Relaxed structures: C2/m HgCdO2(010) on P63/mmc MoSe2(0001)

2 cells of HgCdO2(010) on 8 of MoSe2(0001), with [001] along [11-20]; the film is strained by +2.6% and −1.9% in the plane and −1.3% along its normal. The learned potential PET-MAD placed the film on the substrate, for up to three pairs of terminations. DFT then relaxed up to 6 Å on each side of the interface, with the rest of the substrate held and the rest of the film rigid, and the same atoms of each slab alone.

The interface (26 Cd, 26 Hg, 32 Mo, 52 O and 64 Se atoms), relaxed in r2SCAN+rVV10:
200
Lattice="-6.6199 0 0 3.31 -11.466 0 0 0 60.48" pbc="T T F"
Se -1.65 -10.511 7.067
Se 1.66 -10.511 7.067
Se -3.305 -7.644 7.067
Se 0.005 -7.644 7.067
Se -4.96 -4.778 7.067
Se -1.65 -4.778 7.067
Se -3.305 -1.911 7.067
Se 0.005 -1.911 7.067
Mo -3.307 -9.556 8.722
Mo 0.003 -9.556 8.722
Mo -1.652 -6.689 8.722
Mo 1.658 -6.689 8.722
Mo -3.307 -3.823 8.722
Mo 0.003 -3.823 8.722
Mo -4.962 -0.956 8.722
Mo -1.652 -0.956 8.722
Se -1.653 -10.512 10.371
Se 1.657 -10.512 10.371
Se -3.307 -7.646 10.371
Se 0.002 -7.646 10.371
Se -4.962 -4.779 10.371
Se -1.653 -4.779 10.371
Se -3.307 -1.913 10.371
Se 0.002 -1.913 10.371
Se -3.31 -9.555 13.656
Se 0 -9.555 13.656
Se -1.655 -6.688 13.656
Se 1.655 -6.688 13.656
Se -3.31 -3.822 13.656
Se 0 -3.822 13.656
Se -4.965 -0.956 13.656
Se -1.655 -0.956 13.656
Mo -1.655 -10.51 15.315
Mo 1.655 -10.51 15.315
Mo -3.31 -7.644 15.315
Mo 0 -7.644 15.315
Mo -4.965 -4.777 15.315
Mo -1.655 -4.777 15.315
Mo -3.31 -1.911 15.315
Mo 0 -1.911 15.315
Se -3.31 -9.555 16.974
Se 0 -9.555 16.974
Se -1.655 -6.688 16.974
Se 1.655 -6.688 16.974
Se -3.31 -3.822 16.974
Se 0 -3.822 16.974
Se -4.965 -0.956 16.974
Se -1.655 -0.956 16.974
Se -1.655 -10.51 20.218
Se 1.655 -10.51 20.218
Se -3.31 -7.644 20.218
Se 0 -7.644 20.218
Se -4.965 -4.777 20.218
Se -1.655 -4.777 20.218
Se -3.31 -1.911 20.218
Se 0 -1.911 20.218
Mo -3.31 -9.555 21.878
Mo 0 -9.555 21.878
Mo -1.655 -6.688 21.878
Mo 1.655 -6.688 21.878
Mo -3.31 -3.822 21.878
Mo 0 -3.822 21.878
Mo -4.965 -0.956 21.878
Mo -1.655 -0.956 21.878
Se -1.655 -10.51 23.537
Se 1.655 -10.51 23.537
Se -3.31 -7.644 23.537
Se 0 -7.644 23.537
Se -4.965 -4.777 23.537
Se -1.655 -4.777 23.537
Se -3.31 -1.911 23.537
Se 0 -1.911 23.537
Se -3.326 -9.543 26.8
Se -0.01 -9.536 26.802
Se -1.672 -6.671 26.792
Se 1.634 -6.668 26.796
Se -3.324 -3.807 26.804
Se -0.025 -3.804 26.807
Se -4.979 -0.944 26.8
Se -1.669 -0.938 26.797
Mo -1.665 -10.493 28.45
Mo -3.324 -7.625 28.448
Mo 1.641 -10.503 28.461
Mo -0.023 -7.623 28.458
Mo -4.986 -4.756 28.454
Mo -1.675 -4.771 28.462
Mo -3.314 -1.893 28.458
Mo -0.026 -1.892 28.462
Se -3.318 -9.54 30.105
Se -0.014 -9.538 30.122
Se -1.686 -6.681 30.117
Se 1.646 -6.663 30.091
Se -3.33 -3.809 30.119
Se -0.024 -3.805 30.127
Se -4.979 -0.936 30.082
Se -1.669 -0.937 30.135
O -4.119 -7.968 32.986
O -2.44 -2.223 32.979
O -6.099 -0.636 33.045
Cd -3.456 -10.035 33.102
Hg 0.683 -7.159 33.076
O -1.126 -6.328 33.069
Cd -1.795 -4.278 33.111
Hg -4.271 -1.442 33.075
Cd -2.663 -7.153 34.592
Cd -0.994 -1.417 34.601
O 1.684 -10.697 34.659
Hg -0.173 -10.016 34.662
O -2.029 -9.336 34.69
O -3.281 -4.963 34.658
Hg -5.136 -4.282 34.675
O -0.37 -3.599 34.715
O -4.125 -7.802 36.334
O -2.466 -2.071 36.333
Cd -3.514 -10.007 36.399
Hg 0.619 -7.144 36.361
O -1.255 -6.487 36.365
Cd -1.859 -4.28 36.402
Hg -4.339 -1.405 36.363
O -6.212 -0.743 36.369
O 1.627 -10.74 38.053
Hg -0.218 -10.005 38.052
O -2.064 -9.272 38.051
Cd -2.7 -7.139 38.052
O -3.338 -5.007 38.053
Hg -5.183 -4.272 38.052
O -0.409 -3.539 38.051
Cd -1.045 -1.406 38.052
Cd -3.527 -10.006 39.762
O -4.166 -7.873 39.762
Hg 0.61 -7.138 39.762
O -1.237 -6.405 39.761
Cd -1.872 -4.273 39.762
O -2.511 -2.14 39.762
Hg -4.355 -1.405 39.762
O -6.202 -0.672 39.761
O 1.627 -10.74 41.472
Hg -0.218 -10.005 41.472
O -2.064 -9.272 41.471
Cd -2.7 -7.139 41.471
O -3.338 -5.007 41.472
Hg -5.183 -4.272 41.472
O -0.409 -3.539 41.471
Cd -1.045 -1.406 41.471
Cd -3.527 -10.006 43.181
O -4.166 -7.873 43.182
Hg 0.61 -7.138 43.181
O -1.237 -6.405 43.181
Cd -1.872 -4.273 43.181
O -2.511 -2.14 43.182
Hg -4.355 -1.405 43.181
O -6.202 -0.672 43.181
O 1.627 -10.74 44.892
Hg -0.218 -10.005 44.891
O -2.064 -9.272 44.89
Cd -2.7 -7.139 44.891
O -3.338 -5.007 44.892
Hg -5.183 -4.272 44.891
O -0.409 -3.539 44.89
Cd -1.045 -1.406 44.891
Cd -3.527 -10.006 46.601
O -4.166 -7.873 46.601
Hg 0.61 -7.138 46.601
O -1.237 -6.405 46.6
Cd -1.872 -4.273 46.601
O -2.511 -2.14 46.601
Hg -4.355 -1.405 46.601
O -6.202 -0.672 46.6
O 1.627 -10.74 48.311
Hg -0.218 -10.005 48.31
O -2.064 -9.272 48.31
Cd -2.7 -7.139 48.31
O -3.338 -5.007 48.311
Hg -5.183 -4.272 48.31
O -0.409 -3.539 48.31
Cd -1.045 -1.406 48.31
Cd -3.524 -10.005 49.961
O -4.136 -7.798 50.029
Hg 0.615 -7.137 50.012
O -1.255 -6.479 50.018
Cd -1.869 -4.272 49.961
O -2.481 -2.065 50.029
Hg -4.35 -1.404 50.012
O -6.22 -0.745 50.018
O 1.641 -10.703 51.669
Hg -0.204 -10.005 51.678
O -2.05 -9.308 51.657
O -3.324 -4.97 51.669
Hg -5.168 -4.272 51.678
O -0.395 -3.575 51.657
Cd -2.686 -7.139 51.816
Cd -1.031 -1.406 51.816
Cd -3.507 -10.004 53.217
Cd -1.852 -4.271 53.217
O -4.181 -7.965 53.401
Hg 0.634 -7.135 53.398
O -1.174 -6.311 53.383
O -2.526 -2.232 53.401
Hg -4.33 -1.402 53.398
O -6.139 -0.578 53.383

The strained slab of C2/m HgCdO2(010) alone (26 Cd, 26 Hg and 52 O atoms), relaxed in r2SCAN+rVV10:
104
Lattice="-6.6199 0 0 3.31 -11.466 0 0 0 33.6" pbc="T T F"
O -4.195 -7.968 6.593
Hg 0.619 -7.138 6.606
O -1.188 -6.309 6.602
O -2.539 -2.235 6.593
Hg -4.346 -1.405 6.606
O -6.153 -0.576 6.602
Cd -3.521 -10.006 6.756
Cd -1.866 -4.273 6.756
Cd -2.697 -7.139 8.184
Cd -1.042 -1.406 8.184
O 1.635 -10.701 8.312
Hg -0.215 -10.006 8.307
O -2.065 -9.309 8.319
O -3.33 -4.968 8.312
Hg -5.18 -4.273 8.307
O -0.41 -3.576 8.319
Cd -3.532 -10.006 10.024
O -4.138 -7.799 9.955
Hg 0.607 -7.138 9.967
O -1.268 -6.478 9.96
Cd -1.877 -4.273 10.024
O -2.483 -2.066 9.955
Hg -4.358 -1.405 9.967
O -6.233 -0.745 9.96
O 1.621 -10.74 11.671
Hg -0.224 -10.005 11.67
O -2.07 -9.272 11.669
Cd -2.706 -7.139 11.67
O -3.344 -5.007 11.671
Hg -5.189 -4.272 11.67
O -0.415 -3.539 11.669
Cd -1.051 -1.406 11.67
Cd -3.533 -10.006 13.38
O -4.172 -7.873 13.38
Hg 0.604 -7.139 13.38
O -1.243 -6.406 13.379
Cd -1.878 -4.273 13.38
O -2.517 -2.14 13.38
Hg -4.361 -1.406 13.38
O -6.208 -0.673 13.379
O 1.621 -10.74 15.09
Hg -0.224 -10.005 15.09
O -2.07 -9.272 15.089
Cd -2.706 -7.139 15.089
O -3.344 -5.007 15.09
Hg -5.189 -4.272 15.09
O -0.415 -3.539 15.089
Cd -1.051 -1.406 15.089
Cd -3.533 -10.006 16.799
O -4.172 -7.873 16.8
Hg 0.604 -7.139 16.799
O -1.243 -6.406 16.799
Cd -1.878 -4.273 16.799
O -2.517 -2.14 16.8
Hg -4.361 -1.406 16.799
O -6.208 -0.673 16.799
O 1.621 -10.74 18.51
Hg -0.224 -10.005 18.509
O -2.07 -9.272 18.508
Cd -2.706 -7.139 18.509
O -3.344 -5.007 18.51
Hg -5.189 -4.272 18.509
O -0.415 -3.539 18.508
Cd -1.051 -1.406 18.509
Cd -3.533 -10.006 20.219
O -4.172 -7.873 20.219
Hg 0.604 -7.139 20.219
O -1.243 -6.406 20.218
Cd -1.878 -4.273 20.219
O -2.517 -2.14 20.219
Hg -4.361 -1.406 20.219
O -6.208 -0.673 20.218
O 1.621 -10.74 21.929
Hg -0.224 -10.005 21.928
O -2.07 -9.272 21.928
Cd -2.706 -7.139 21.928
O -3.344 -5.007 21.929
Hg -5.189 -4.272 21.928
O -0.415 -3.539 21.928
Cd -1.051 -1.406 21.928
Cd -3.53 -10.005 23.579
O -4.142 -7.798 23.647
Hg 0.609 -7.137 23.63
O -1.261 -6.479 23.636
Cd -1.875 -4.272 23.579
O -2.487 -2.065 23.647
Hg -4.356 -1.404 23.63
O -6.225 -0.746 23.636
O 1.635 -10.704 25.287
Hg -0.21 -10.005 25.296
O -2.056 -9.308 25.275
O -3.33 -4.97 25.287
Hg -5.174 -4.272 25.296
O -0.401 -3.575 25.275
Cd -2.692 -7.139 25.434
Cd -1.037 -1.406 25.434
Cd -3.513 -10.004 26.835
Cd -1.858 -4.271 26.835
O -4.187 -7.965 27.019
Hg 0.628 -7.135 27.016
O -1.18 -6.311 27
O -2.532 -2.232 27.019
Hg -4.336 -1.402 27.016
O -6.145 -0.578 27
